Relaxed structures: Ia-3 La2O3(110) on P4mm BaTiO3(110)

1 cell of La2O3(110) on 4 of BaTiO3(110), with [1-11] along [1-12]; the film is strained by +0.8% and −0.8% in the plane and +0.2% along its normal. The learned potential PET-MAD placed the film on the substrate, for up to three pairs of terminations. DFT then relaxed up to 6 Å on each side of the interface, with the rest of the substrate held and the rest of the film rigid, and the same atoms of each slab alone.

The strained slab of Ia-3 La2O3(110) alone (40 La and 60 O atoms), relaxed in r2SCAN+rVV10:
100
Lattice="8.0758 5.6231 0 -8.0758 5.6231 0 0 0 32" pbc="T T F"
O -2.071 4.173 6.88
La -4.394 8.158 6.862
O 1.73 1.252 7.031
La -0.046 2.854 7.048
O 2.133 9.061 6.973
La -0.045 8.468 7.08
O 2.168 4.093 7.215
La 4.324 8.2 7.245
O -2.274 9.142 7.178
O -1.694 1.33 7.343
La -5.886 5.29 8.641
O -0.091 6.787 8.593
O -3.953 6.902 8.725
La -2.046 5.342 8.907
La 5.955 5.298 8.882
O 3.86 6.482 8.881
O 0.06 9.757 8.973
O -0.173 3.777 9.181
O -3.936 3.861 9.203
La 1.782 5.349 9.181
O -6.193 6.411 10.794
O 6.222 6.881 10.825
La -0.292 8.132 10.764
O -2.362 9.471 10.916
O 2.291 3.869 11.027
La -4.09 7.798 10.967
La 4.016 7.801 10.966
O -1.96 6.465 11.1
O 1.763 6.914 11.123
La 0.19 2.48 11.177
O -4.151 3.867 12.666
La 6.236 5.314 12.738
O 0.111 9.364 12.752
O -0.178 4.173 12.877
La -6.1 5.311 12.962
La 1.976 5.313 12.964
O 4.136 6.446 13.053
La -2.285 5.304 13.191
O -4.235 6.88 13.171
O 0.033 1.13 13.258
La 3.772 8.12 14.743
O 2.189 3.732 14.817
O 5.93 4.163 14.832
O 1.678 6.757 14.904
La -0.034 2.816 14.97
O -1.759 6.751 15.038
La -0.04 8.441 14.969
O -2.271 3.725 15.12
O 2.059 9.792 15.111
La -3.855 8.122 15.198
O -0.115 1.13 16.68
La 2.196 5.316 16.753
O 4.148 6.882 16.769
O -4.217 6.443 16.891
La -2.063 5.302 16.978
La 6.013 5.31 16.976
O 0.098 4.174 17.067
La -6.323 5.307 17.204
O -0.199 9.365 17.185
O 4.067 3.867 17.271
La -0.269 2.493 18.758
O 1.893 6.458 18.845
O -1.85 6.888 18.83
O -2.361 3.865 18.92
La -4.084 7.801 18.982
La 3.994 7.803 18.988
O 1.764 1.268 19.136
O 6.102 6.45 19.126
O 2.273 9.492 19.053
La 0.18 8.125 19.211
O 3.94 3.872 20.677
O 0.106 3.738 20.762
La -1.83 5.307 20.762
O -0.185 9.802 20.913
La -6.091 5.295 20.966
La 1.963 5.31 20.965
O -3.939 6.427 21.044
La 5.777 5.295 21.168
O 3.84 6.871 21.198
O 0.036 6.771 21.261
O -2.153 4.114 22.841
La -4.305 8.075 22.758
O -6.361 6.741 22.878
O 2.201 9.372 22.872
La -0.055 2.74 22.973
O 2.003 4.147 23.101
O 6.271 6.676 23.143
La -0.012 8.434 23.055
O -2.271 9.371 23.173
La 4.158 8.024 23.346
O 0.009 6.623 24.528
O -3.848 6.782 24.602
La -5.788 5.274 24.687
O 3.828 6.128 24.833
La -2.091 5.224 24.869
La 6.009 5.226 24.865
O 0.059 10.128 24.915
O -0.148 3.741 25.068
O -3.981 3.913 25.129
La 1.646 5.21 25.072

The interface (28 Ba, 40 La, 144 O and 28 Ti atoms), relaxed in r2SCAN+rVV10:
240
Lattice="8.0758 5.6231 0 -8.0758 5.6231 0 0 0 51.84" pbc="T T F"
O 1.973 1.396 6.605
O -2.065 7.019 6.605
O 1.973 7.019 6.605
O 6.011 7.019 6.605
Ba -4.04 5.618 7.626
Ba -0.002 5.618 7.626
Ba 4.036 5.618 7.626
Ba -0.002 11.241 7.626
O -4.111 2.929 7.788
O -0.073 2.929 7.788
O 3.964 2.929 7.788
O -0.074 8.552 7.788
Ti -1.979 2.592 7.869
Ti 2.059 2.592 7.869
Ti -1.979 8.215 7.869
Ti 2.059 8.215 7.869
O -6.12 4.353 9.112
O -2.082 4.353 9.112
O 1.956 4.353 9.112
O 5.994 4.353 9.112
O -2.053 1.456 9.276
O 1.985 1.456 9.276
O -2.053 7.079 9.276
O 1.985 7.079 9.276
Ba 0.016 2.79 10.625
Ti -5.972 5.542 10.582
Ti -1.935 5.542 10.582
Ti 2.103 5.542 10.582
Ti 6.141 5.542 10.582
O -4.129 5.612 10.579
O -0.091 5.612 10.579
O 3.947 5.612 10.579
O 7.985 5.612 10.579
Ba -4.022 8.413 10.625
Ba 0.016 8.413 10.625
Ba 4.054 8.413 10.625
O 1.974 1.406 12.007
O -2.063 4.217 12.007
O 1.974 4.217 12.007
O 6.012 4.217 12.007
O -2.064 7.029 12.007
O 1.974 7.029 12.007
O 6.012 7.029 12.007
O 1.974 9.841 12.007
Ti -1.951 2.812 13.413
O -0.085 2.812 13.413
Ti 2.087 2.812 13.413
O 3.953 2.812 13.413
Ba -8.063 5.623 13.413
Ba -4.025 5.623 13.413
Ba 0.013 5.623 13.413
Ba 4.051 5.623 13.413
Ti -1.951 8.435 13.413
O -0.085 8.435 13.413
Ti 2.087 8.435 13.413
O 3.953 8.435 13.413
O 1.974 1.406 14.819
O -2.063 4.217 14.819
O 1.974 4.217 14.819
O 6.012 4.217 14.819
O -2.064 7.029 14.819
O 1.974 7.029 14.819
O 6.012 7.029 14.819
O 1.974 9.841 14.819
Ba -4.025 2.812 16.225
Ba 0.013 2.812 16.225
Ti -5.989 5.623 16.225
O -4.123 5.623 16.225
Ti -1.951 5.623 16.225
O -0.085 5.623 16.225
Ti 2.087 5.623 16.225
O 3.953 5.623 16.225
Ti 6.125 5.623 16.225
O 7.991 5.623 16.225
Ba -4.025 8.435 16.225
Ba 0.013 8.435 16.225
O 1.974 1.406 17.631
O -2.063 4.217 17.631
O 1.974 4.217 17.631
O 6.012 4.217 17.631
O -2.064 7.029 17.631
O 1.974 7.029 17.631
O 6.012 7.029 17.631
O 1.974 9.841 17.631
Ti -1.951 2.812 19.036
O -0.085 2.812 19.036
Ti 2.087 2.812 19.036
O 3.953 2.812 19.036
Ba -8.063 5.623 19.036
Ba -4.025 5.623 19.036
Ba 0.013 5.623 19.036
Ba 4.051 5.623 19.036
Ti -1.951 8.435 19.036
O -0.085 8.435 19.036
Ti 2.087 8.435 19.036
O 3.953 8.435 19.036
O -2.07 4.22 20.434
O 6.018 4.212 20.435
O -2.071 7.038 20.437
O 1.976 7.024 20.413
O 6.015 7.032 20.413
O 1.98 9.843 20.449
O 1.972 1.417 20.469
O 1.967 4.199 20.465
Ba -4.012 2.813 21.837
Ba -0.014 2.825 21.828
Ti -5.99 5.544 21.823
Ti 2.086 5.689 21.847
Ba -4.005 8.448 21.845
O -4.137 5.638 21.874
Ti -1.958 5.635 21.861
O -0.088 5.62 21.869
O 3.943 5.613 21.864
Ti 6.152 5.634 21.866
O 8.017 5.644 21.864
Ba -0.018 8.437 21.852
O 1.97 7.051 23.127
O -6.115 4.267 23.23
O -2.078 4.262 23.229
O 6.026 7.037 23.173
O 6.048 4.268 23.259
O -2.071 7.013 23.258
O 1.978 4.272 23.421
O -6.088 6.993 23.386
Ti 1.994 2.742 24.54
Ba -0.1 5.638 24.644
Ba 4.107 5.648 24.62
O 3.995 8.453 24.629
Ti -2.094 2.83 24.687
O 0.005 2.87 24.706
O 3.97 2.892 24.719
Ba -3.989 5.611 24.715
O -0.037 8.441 24.668
Ti 2.014 8.421 24.709
Ba -0.057 11.202 24.721
Ti -1.947 8.448 24.759
O 1.965 6.956 25.785
O -2.063 1.436 25.886
O -2.104 4.098 26.096
O -2.05 7.129 26.097
O -2.003 9.73 26.143
O 1.991 9.704 26.132
O 2.022 2.168 26.379
La -3.869 8.496 27.235
La -0.324 2.655 27.269
La 3.966 8.293 27.332
La 0.177 8.199 27.431
O 2.142 7.549 28.365
O -2.339 2.257 28.595
O 3.974 4.564 28.789
O 0.132 4.182 28.872
La -5.958 5.648 28.934
O 0.188 1.266 28.955
O -3.832 7.029 28.96
La -2.06 5.211 29.137
O 0.176 9.779 29.09
La 6.244 5.548 29.216
O -4.232 4.169 29.302
O -0.501 6.936 29.319
La 1.882 5.61 29.481
La 0.092 2.618 31.004
O -5.991 6.718 30.996
La -4.125 8.349 30.984
O 6.212 6.872 31.076
O 2.235 7.224 31.23
La 0.092 8.352 31.157
O -2.062 9.553 31.156
La -3.725 2.735 31.326
O -1.802 4.324 31.271
O 2.1 4.115 31.4
La 6.402 5.522 32.954
O -0.093 6.751 33.026
O -3.836 7.18 33.041
O 0.418 9.774 33.117
O -4.215 4.147 33.249
La -5.936 5.835 33.184
La 2.142 5.838 33.178
O 0.031 1.566 33.322
O 4.369 6.747 33.332
La -2.123 5.514 33.407
O 2.208 4.149 34.891
O 6.022 4.275 34.977
La -0.103 8.325 34.963
O -1.765 3.842 35.102
La -3.919 8.328 35.187
La 4.157 8.326 35.189
O 1.997 7.193 35.278
La 0.343 2.711 35.416
O -5.783 6.758 35.396
O -1.976 6.886 35.483
O -4.131 4.284 37.042
La 2.361 5.519 36.968
O 4.455 6.881 37.129
O 0.203 9.475 37.056
La -1.909 5.199 37.195
La 6.173 5.197 37.194
O -0.183 1.264 37.263
O 4.074 3.847 37.336
O 0.328 4.291 37.345
La -6.163 5.517 37.423
O -1.827 6.885 38.905
O 1.985 6.757 38.994
La 3.937 8.322 38.978
O -5.801 7.196 39.116
La 0.121 2.713 39.203
La 0.12 8.329 39.201
O -2.04 3.842 39.292
La -3.696 8.332 39.429
O -1.744 9.897 39.41
O 2.066 9.772 39.496
O -0.094 1.105 41.035
La -1.675 5.543 40.979
O 0.427 4.156 41.122
O 4.259 7.164 41.055
O 3.862 4.169 41.235
La -5.916 5.831 41.183
La 2.128 5.831 41.187
O -3.709 6.765 41.343
La 5.938 5.509 41.379
O 0.027 7.226 41.358
O -5.794 4.158 42.936
La -0.067 2.676 42.972
O -2.026 4.243 42.956
La 4.17 8.3 43.235
O -1.804 9.513 43.174
O 1.998 1.521 43.267
La -3.986 8.345 43.267
O 2.263 6.744 43.412
La 0.323 8.357 43.491
O 6.131 6.85 43.574
O -3.555 6.722 44.813
O 0.324 3.93 44.906
La -5.609 5.438 44.897
O 3.947 4.514 44.992
La -1.908 5.19 45.065
La 6.178 5.181 45.089
O -0.126 6.798 45.107
O 0.271 10.216 45.186
O -3.927 3.838 45.253
La 1.83 5.502 45.295

The strained slab of Ia-3 La2O3(110) alone (40 La and 60 O atoms), relaxed in r2SCAN+rVV10:
100
Lattice="8.0758 5.6231 0 -8.0758 5.6231 0 0 0 32" pbc="T T F"
O -5.802 4.083 6.829
La -0.19 2.778 6.916
O -1.979 4.268 6.882
La -3.913 2.776 7.118
La -3.901 8.384 7.133
O -1.763 9.111 7.085
O 1.983 1.871 7.194
La 0.462 8.356 7.279
O 2.388 6.866 7.383
O -1.825 1.398 7.465
La -5.73 5.587 8.638
O 3.975 4.259 8.813
O 0.173 3.858 8.875
La 6.222 5.169 8.93
O -3.637 6.942 8.859
La -1.878 5.249 8.998
O -3.976 3.892 9.143
O -0.115 6.889 9.107
O 0.37 9.883 9.099
La 1.931 5.545 9.226
O 6.274 6.858 10.722
O -6.07 6.745 10.794
La -4.142 8.322 10.811
O 2.31 7.192 10.942
La 0.131 2.684 11.017
La 0.154 8.337 11.021
O -2.018 9.449 11.081
La -3.655 2.701 11.232
O -1.724 4.27 11.221
O 2.107 4.129 11.312
La 6.424 5.513 12.788
O -0.071 6.742 12.861
O -3.814 7.171 12.876
La -5.915 5.826 13.018
La 2.163 5.828 13.013
O 0.44 9.764 12.951
O -4.194 4.138 13.084
O 0.053 1.556 13.156
La -2.101 5.505 13.242
O 4.39 6.738 13.166
O 2.23 4.139 14.725
O 6.043 4.266 14.811
La -0.081 8.315 14.798
O -1.744 3.833 14.936
La -3.897 8.318 15.021
La 4.178 8.316 15.024
O 2.019 7.184 15.112
O -5.762 6.749 15.23
La 0.364 2.702 15.25
O -1.955 6.876 15.318
La 2.382 5.509 16.802
O -4.11 4.274 16.876
O 0.225 9.466 16.891
La -1.887 5.19 17.03
La 6.194 5.188 17.029
O 4.476 6.872 16.964
O -0.162 1.255 17.098
O 4.096 3.837 17.17
O 0.35 4.281 17.18
La -6.142 5.507 17.258
O -1.806 6.876 18.74
O 2.007 6.747 18.829
La 3.958 8.313 18.812
La 0.142 2.704 19.038
O -5.78 7.187 18.951
La 0.141 8.32 19.036
O -2.019 3.832 19.127
O -1.722 9.887 19.244
La -3.674 8.323 19.263
O 2.087 9.762 19.33
La -1.654 5.533 20.814
O -0.073 1.096 20.87
O 4.281 7.154 20.89
O 0.449 4.147 20.956
La -5.895 5.822 21.018
La 2.15 5.822 21.022
O 3.884 4.16 21.069
La 5.959 5.5 21.214
O -3.688 6.756 21.178
O 0.049 7.217 21.193
La -0.045 2.667 22.807
O -5.773 4.148 22.771
O -2.005 4.233 22.791
O -1.783 9.504 23.009
O 2.019 1.511 23.102
La -3.965 8.335 23.101
La 4.192 8.291 23.07
O 2.284 6.735 23.247
La 0.344 8.347 23.326
O 6.153 6.841 23.409
O -3.533 6.713 24.648
O 0.346 3.921 24.741
La -5.587 5.428 24.732
O 3.968 4.505 24.827
La -1.886 5.18 24.9
La 6.199 5.171 24.924
O -0.105 6.789 24.942
O 0.293 10.207 25.021
O -3.906 3.829 25.088
La 1.851 5.492 25.13
